Relaxed structures from a DFT study of gaseous SiCl3(OAc); name: (acetato)trichlorosilane

They can include metastable forms and fragments. An ion may have rearranged or come apart. Learned potentials proposed many of the starting structures.

The neutral form of SiCl3(OAc) (2 C, 3 Cl, 3 H, 2 O and 1 Si atoms, singlet), relaxed in ωB97X-D3(BJ):
11
pbc="F F F"
Si -0.656 0.662 -1.708
Cl -1.686 -0.915 -2.424
Cl 0.591 1.351 -3.138
Cl -1.907 2.138 -1.148
O -1.304 -0.471 0.888
C -0.133 -0.305 0.702
C 0.979 -0.617 1.658
O 0.342 0.217 -0.47
H 1.668 -1.325 1.194
H 1.539 0.296 1.871
H 0.567 -1.032 2.575

The cation of SiCl3(OAc) (2 C, 3 Cl, 3 H, 2 O and 1 Si atoms, charge +1, doublet), relaxed in ωB97X-D3(BJ):
11
pbc="F F F"
Si -0.734 -0.477 -1.856
Cl -1.214 -2.38 -2.078
Cl 0.24 0.34 -3.369
Cl -2.323 0.659 -1.254
O -1.045 0.925 0.798
C 0.014 0.279 0.61
C 1.011 0.267 1.722
O 0.274 -0.359 -0.473
H 1.17 -0.777 2.004
H 1.945 0.673 1.325
H 0.663 0.85 2.571

The anion of SiCl3(OAc) (2 C, 3 Cl, 3 H, 2 O and 1 Si atoms, charge -1, doublet), relaxed in ωB97X-D3(BJ):
11
pbc="F F F"
Si -0.706 0.567 -1.249
Cl -1.507 -1.176 -2.12
Cl 0.233 1.208 -3.096
Cl -2.133 2.106 -1.265
O -1.093 0.033 0.406
C 0.188 0.287 0.774
C 0.923 -0.732 1.59
O 0.779 0.688 -0.419
H 1.022 -1.674 1.026
H 1.922 -0.369 1.841
H 0.373 -0.937 2.511
